Relaxed structures: P63/mmc Hf(10-10) on P63/mmc BN(0001)

4 cells of Hf(10-10) on 12 of BN(0001), with [0001] along [11-20]; the film is strained by +2.1% and −0.4% in the plane and −0.5% along its normal. The learned potential PET-MAD placed the film on the substrate, for up to three pairs of terminations. DFT then relaxed up to 6 Å on each side of the interface, with the rest of the substrate held and the rest of the film rigid, and the same atoms of each slab alone.

The interface (B72Hf40N72), relaxed in r2SCAN+rVV10:
184
Lattice="-5.0046 0 0 0 -13.0023 0 0 0 44.8" pbc="T T F"
N -3.737 -12.28 6.89
N -1.235 -12.28 6.89
B -4.988 -11.557 6.891
B -2.486 -11.557 6.891
N -4.988 -10.113 6.89
N -2.486 -10.113 6.89
B -3.737 -9.39 6.891
B -1.234 -9.39 6.891
N -3.737 -7.946 6.89
N -1.235 -7.946 6.89
B -4.988 -7.223 6.891
B -2.486 -7.223 6.891
N -4.988 -5.779 6.89
N -2.486 -5.779 6.89
B -3.737 -5.056 6.891
B -1.234 -5.056 6.891
N -3.737 -3.611 6.89
N -1.235 -3.611 6.89
B -4.988 -2.889 6.891
B -2.486 -2.889 6.891
N -4.988 -1.444 6.89
N -2.486 -1.444 6.89
B -3.737 -0.722 6.891
B -1.234 -0.722 6.891
B -3.763 -12.289 10.214
B -1.261 -12.289 10.214
N -2.512 -11.567 10.214
N -0.01 -11.567 10.214
B -2.512 -10.122 10.214
B -0.01 -10.122 10.214
N -3.763 -9.4 10.214
N -1.261 -9.4 10.214
B -3.763 -7.955 10.214
B -1.261 -7.955 10.214
N -2.512 -7.233 10.214
N -0.01 -7.233 10.214
B -2.512 -5.788 10.214
B -0.01 -5.788 10.214
N -3.763 -5.066 10.214
N -1.261 -5.066 10.214
B -3.763 -3.621 10.214
B -1.261 -3.621 10.214
N -2.512 -2.898 10.214
N -0.01 -2.898 10.214
B -2.512 -1.454 10.214
B -0.01 -1.454 10.214
N -3.763 -0.732 10.214
N -1.261 -0.732 10.214
N -3.753 -12.28 13.582
N -1.251 -12.28 13.582
B -2.502 -11.558 13.582
B 0 -11.558 13.582
N -2.502 -10.113 13.582
N 0 -10.113 13.582
B -3.753 -9.39 13.582
B -1.251 -9.39 13.582
N -3.753 -7.946 13.582
N -1.251 -7.946 13.582
B -2.502 -7.223 13.582
B 0 -7.223 13.582
N -2.502 -5.779 13.582
N 0 -5.779 13.582
B -3.753 -5.056 13.582
B -1.251 -5.056 13.582
N -3.753 -3.612 13.582
N -1.251 -3.612 13.582
B -2.502 -2.889 13.582
B 0 -2.889 13.582
N -2.502 -1.445 13.582
N 0 -1.445 13.582
B -3.753 -0.722 13.582
B -1.251 -0.722 13.582
B -3.753 -12.28 16.818
B -1.251 -12.28 16.818
N -2.502 -11.558 16.818
N 0 -11.558 16.818
B -2.502 -10.113 16.818
B 0 -10.113 16.818
N -3.753 -9.39 16.818
N -1.251 -9.39 16.818
B -3.753 -7.946 16.818
B -1.251 -7.946 16.818
N -2.502 -7.223 16.818
N 0 -7.223 16.818
B -2.502 -5.779 16.818
B 0 -5.779 16.818
N -3.753 -5.056 16.818
N -1.251 -5.056 16.818
B -3.753 -3.612 16.818
B -1.251 -3.612 16.818
N -2.502 -2.889 16.818
N 0 -2.889 16.818
B -2.502 -1.445 16.818
B 0 -1.445 16.818
N -3.753 -0.722 16.818
N -1.251 -0.722 16.818
B -2.503 -11.579 20.05
B -0.002 -11.579 20.05
N -5 -10.134 20.041
N -2.5 -10.134 20.041
B -3.75 -9.409 20.045
B -1.248 -9.412 20.041
N -3.755 -12.3 20.058
N -1.253 -12.303 20.063
N -3.748 -7.964 20.056
N -1.248 -7.969 20.054
B -5.002 -7.246 20.064
B -2.496 -7.243 20.065
N -5.003 -5.801 20.085
N -2.503 -5.797 20.085
B -3.754 -5.074 20.098
B -1.25 -5.079 20.096
N -3.758 -3.629 20.123
N -1.257 -3.635 20.127
B -2.507 -2.908 20.125
B -0.006 -2.91 20.125
N -2.509 -1.464 20.119
N -0.005 -1.466 20.119
B -3.76 -0.742 20.1
B -1.256 -0.745 20.101
N -4.995 -11.687 23.13
N -2.515 -11.688 23.13
N -3.755 -9.496 23.138
B -1.252 -12.397 23.17
B -4.992 -10.245 23.186
B -2.519 -10.246 23.186
N -3.756 -5.144 23.215
B -3.755 -12.424 23.288
B -3.756 -8.049 23.272
N -5.003 -7.321 23.325
N -2.509 -7.321 23.325
B -4.989 -5.892 23.255
B -2.523 -5.892 23.255
N -1.253 -5.18 23.31
B -1.252 -3.729 23.344
N -1.254 -9.554 23.381
B -3.753 -3.727 23.473
N -2.483 -3.011 23.547
N -0.02 -3.013 23.547
N -1.252 -0.781 23.497
B -1.253 -8.085 23.627
N -3.755 -0.823 23.618
B -2.492 -1.538 23.834
B -0.014 -1.54 23.834
Hf -1.253 -6.613 25.64
Hf -1.253 -0.06 25.744
Hf -1.253 -9.545 25.835
Hf -1.253 -3.082 25.775
Hf -3.755 -1.464 26.409
Hf -3.755 -4.817 26.742
Hf -3.755 -11.302 26.807
Hf -3.755 -8.02 26.8
Hf -1.253 -4.851 28.414
Hf -1.253 -1.548 28.434
Hf -1.253 -11.293 28.471
Hf -1.253 -8.035 28.509
Hf -3.756 -3.185 29.316
Hf -3.756 -12.922 29.365
Hf -3.756 -9.676 29.396
Hf -3.756 -6.415 29.41
Hf -1.253 -12.931 31.223
Hf -1.253 -9.681 31.223
Hf -1.253 -6.43 31.223
Hf -1.253 -3.18 31.223
Hf -3.756 -11.306 32.104
Hf -3.756 -8.055 32.104
Hf -3.756 -4.805 32.104
Hf -3.756 -1.554 32.104
Hf -1.258 -11.307 33.954
Hf -1.258 -8.056 33.954
Hf -1.258 -4.806 33.954
Hf -1.258 -1.555 33.954
Hf -3.757 -12.933 34.854
Hf -3.757 -9.682 34.854
Hf -3.757 -6.432 34.854
Hf -3.757 -3.181 34.854
Hf -1.253 -12.936 36.648
Hf -1.253 -9.685 36.648
Hf -1.253 -6.435 36.648
Hf -1.253 -3.184 36.648
Hf -3.755 -11.311 37.503
Hf -3.755 -8.06 37.503
Hf -3.755 -4.81 37.503
Hf -3.755 -1.559 37.503

The strained slab of P63/mmc Hf(10-10) alone (Hf40), relaxed in r2SCAN+rVV10:
40
Lattice="-5.0046 0 0 0 -13.0023 0 0 0 25.6" pbc="T T F"
Hf -1.25 -9.834 6.956
Hf -1.25 -6.588 6.961
Hf -1.25 -3.333 6.956
Hf -1.25 -0.087 6.96
Hf -3.751 -11.456 7.816
Hf -3.747 -8.21 7.817
Hf -3.752 -4.956 7.817
Hf -3.749 -1.707 7.817
Hf -1.25 -11.461 9.61
Hf -1.246 -8.212 9.611
Hf -1.25 -4.959 9.611
Hf -1.248 -1.711 9.61
Hf -3.75 -9.834 10.512
Hf -3.75 -6.582 10.51
Hf -3.751 -3.332 10.512
Hf -3.751 -0.081 10.51
Hf -1.245 -9.839 12.364
Hf -1.245 -6.589 12.364
Hf -1.245 -3.338 12.364
Hf -1.245 -0.088 12.364
Hf -3.748 -11.464 13.245
Hf -3.748 -8.214 13.245
Hf -3.748 -4.963 13.245
Hf -3.748 -1.713 13.245
Hf -1.25 -11.465 15.095
Hf -1.25 -8.215 15.095
Hf -1.25 -4.964 15.095
Hf -1.25 -1.714 15.095
Hf -3.749 -9.841 15.995
Hf -3.749 -6.59 15.995
Hf -3.749 -3.34 15.995
Hf -3.749 -0.089 15.995
Hf -1.245 -9.844 17.789
Hf -1.245 -6.593 17.789
Hf -1.245 -3.343 17.789
Hf -1.245 -0.092 17.789
Hf -3.747 -11.469 18.644
Hf -3.747 -8.219 18.644
Hf -3.747 -4.968 18.644
Hf -3.747 -1.718 18.644
